Relaxed surfaces of Sr2Sb2O7 (Imma)

Miller indices refer to the conventional cell with roughly a = 7.5 Å, b = 10.4 Å, c = 7.7 Å. A slab's termination, or an adsorbate's site, needn't be the most stable one. Unless it was free, the lattice is the bulk crystal's, which may come from another functional.

A (100) slab (28 O, 8 Sb and 8 Sr atoms), relaxed in r2SCAN:
44
Lattice="7.7132 0 0 0 10.3995 0 0 0 22.8832" pbc="T T F"
Sr 3.057 2.6 7.663
Sb 2.005 7.8 7.743
O 3.203 6.318 7.987
O 3.203 9.281 7.987
O 4.793 1.146 8.287
O 4.793 4.054 8.287
O 2.146 1.036 9.321
O 2.146 4.164 9.321
Sb 3.827 5.209 9.534
O 1.052 7.8 9.478
Sb 3.827 10.39 9.534
Sr 7.47 0.235 9.613
Sr 7.47 4.965 9.613
O 6.626 2.6 9.813
O 5.472 6.176 9.789
O 5.472 9.423 9.789
O 3.082 6.377 10.968
O 3.082 9.222 10.968
O 4.209 1.226 11.16
O 4.209 3.973 11.16
Sr 1.929 2.6 11.371
Sb 1.751 7.8 11.385
Sb 5.608 2.6 11.498
Sr 5.786 7.8 11.512
O 0.352 6.426 11.723
O 0.352 9.173 11.723
O 6.939 1.177 11.915
O 6.939 4.022 11.915
O 1.615 0.976 13.094
O 1.615 4.224 13.094
O 2.769 7.8 13.071
Sb 7.684 0.01 13.349
Sb 7.684 5.19 13.349
Sr 3.613 5.435 13.27
Sr 3.613 10.165 13.27
O 4.908 2.6 13.405
O 6.002 6.235 13.562
O 6.002 9.364 13.562
O 0.937 6.346 14.597
O 0.937 9.254 14.597
O 7.059 1.118 14.896
O 7.059 4.081 14.896
Sb 5.861 2.6 15.14
Sr 6.914 7.8 15.221

A (100) slab with H added as an adsorbate (1 H, 28 O, 8 Sb and 8 Sr atoms), relaxed in r2SCAN with the first 24 atoms held:
45
Lattice="7.7132 0 0 0 10.3995 0 0 0 22.8832" pbc="T T F"
Sr 3.057 2.6 6.413
Sb 2.005 7.8 6.493
O 3.203 6.318 6.737
O 3.203 9.281 6.737
O 4.793 1.146 7.037
O 4.793 4.054 7.037
O 2.146 1.036 8.071
O 2.146 4.164 8.071
O 1.052 7.8 8.228
Sb 3.827 5.209 8.284
Sb 3.827 10.39 8.284
Sr 7.47 0.235 8.363
Sr 7.47 4.965 8.363
O 5.472 6.176 8.539
O 5.472 9.423 8.539
O 6.626 2.6 8.563
O 3.082 6.377 9.718
O 3.082 9.222 9.718
O 4.209 1.226 9.91
O 4.209 3.973 9.91
Sr 1.929 2.6 10.121
Sb 1.751 7.8 10.135
Sb 5.608 2.6 10.248
Sr 5.786 7.8 10.262
O 0.339 6.434 10.484
O 0.346 9.174 10.483
O 6.927 1.181 10.672
O 6.934 4.025 10.662
O 1.643 4.29 11.842
O 1.59 0.975 11.862
Sr 3.718 5.348 11.942
O 2.654 7.745 11.88
Sr 3.573 10.141 12.003
Sb 7.653 0.013 12.114
Sb 7.693 5.186 12.087
O 4.9 2.674 12.155
O 6.028 6.232 12.334
O 5.946 9.375 12.278
H 1.498 7.041 12.944
O 0.874 6.428 13.419
O 0.82 9.259 13.41
O 7.124 4.078 13.634
O 6.975 1.113 13.651
Sb 5.858 2.651 13.892
Sr 6.749 7.862 13.983

A (100) slab (28 O, 8 Sb and 8 Sr atoms), relaxed in HSE06+D4 with the first 24 atoms held:
44
Lattice="7.7132 0 0 0 10.3995 0 0 0 22.8832" pbc="T T F"
Sr 3.057 2.6 6.413
Sb 2.005 7.8 6.493
O 3.203 6.318 6.737
O 3.203 9.281 6.737
O 4.793 1.146 7.037
O 4.793 4.054 7.037
O 2.146 1.036 8.071
O 2.146 4.164 8.071
O 1.052 7.8 8.228
Sb 3.827 5.209 8.284
Sb 3.827 10.39 8.284
Sr 7.47 0.235 8.363
Sr 7.47 4.965 8.363
O 5.472 6.176 8.539
O 5.472 9.423 8.539
O 6.626 2.6 8.563
O 3.082 6.377 9.718
O 3.082 9.222 9.718
O 4.209 1.226 9.91
O 4.209 3.973 9.91
Sr 1.929 2.6 10.121
Sb 1.751 7.8 10.135
Sb 5.608 2.6 10.248
Sr 5.786 7.8 10.262
O 0.355 6.438 10.436
O 0.355 9.161 10.436
O 6.939 1.188 10.63
O 6.939 4.012 10.63
O 1.668 0.948 11.754
O 1.668 4.252 11.754
Sb 0.039 0.021 12.02
Sb 0.039 5.178 12.02
Sr 3.672 5.344 11.974
O 2.55 7.8 11.959
Sr 3.672 10.255 11.974
O 4.985 2.6 12.172
O 6.072 6.21 12.302
O 6.072 9.389 12.302
O 1.058 6.42 13.207
O 1.058 9.179 13.207
O 7.191 1.107 13.597
O 7.191 4.093 13.597
Sb 6.025 2.6 13.86
Sr 6.962 7.8 13.857

A (100) slab with H added as an adsorbate (1 H, 28 O, 8 Sb and 8 Sr atoms), relaxed in HSE06+D4 with the first 24 atoms held:
45
Lattice="7.7132 0 0 0 10.3995 0 0 0 22.8832" pbc="T T F"
Sr 3.057 2.6 6.413
Sb 2.005 7.8 6.493
O 3.203 6.318 6.737
O 3.203 9.281 6.737
O 4.793 1.146 7.037
O 4.793 4.054 7.037
O 2.146 1.036 8.071
O 2.146 4.164 8.071
O 1.052 7.8 8.228
Sb 3.827 5.209 8.284
Sb 3.827 10.39 8.284
Sr 7.47 0.235 8.363
Sr 7.47 4.965 8.363
O 5.472 6.176 8.539
O 5.472 9.423 8.539
O 6.626 2.6 8.563
O 3.082 6.377 9.718
O 3.082 9.222 9.718
O 4.209 1.226 9.91
O 4.209 3.973 9.91
Sr 1.929 2.6 10.121
Sb 1.751 7.8 10.135
Sb 5.608 2.6 10.248
Sr 5.786 7.8 10.262
O 0.345 9.163 10.448
O 0.342 6.446 10.48
O 6.934 1.199 10.632
O 6.935 4.015 10.628
O 1.614 0.944 11.793
O 1.647 4.308 11.798
Sr 3.715 5.33 11.918
O 2.615 7.774 11.894
Sb 7.692 0.008 12.041
Sr 3.602 10.175 11.956
Sb 7.7 5.176 12.05
O 4.943 2.64 12.154
O 5.985 9.392 12.238
O 6.03 6.199 12.307
H 1.47 7.02 12.956
O 0.856 9.209 13.331
O 0.847 6.402 13.41
O 7.055 1.064 13.622
O 7.157 4.037 13.577
Sb 5.939 2.599 13.856
Sr 6.736 7.859 13.902
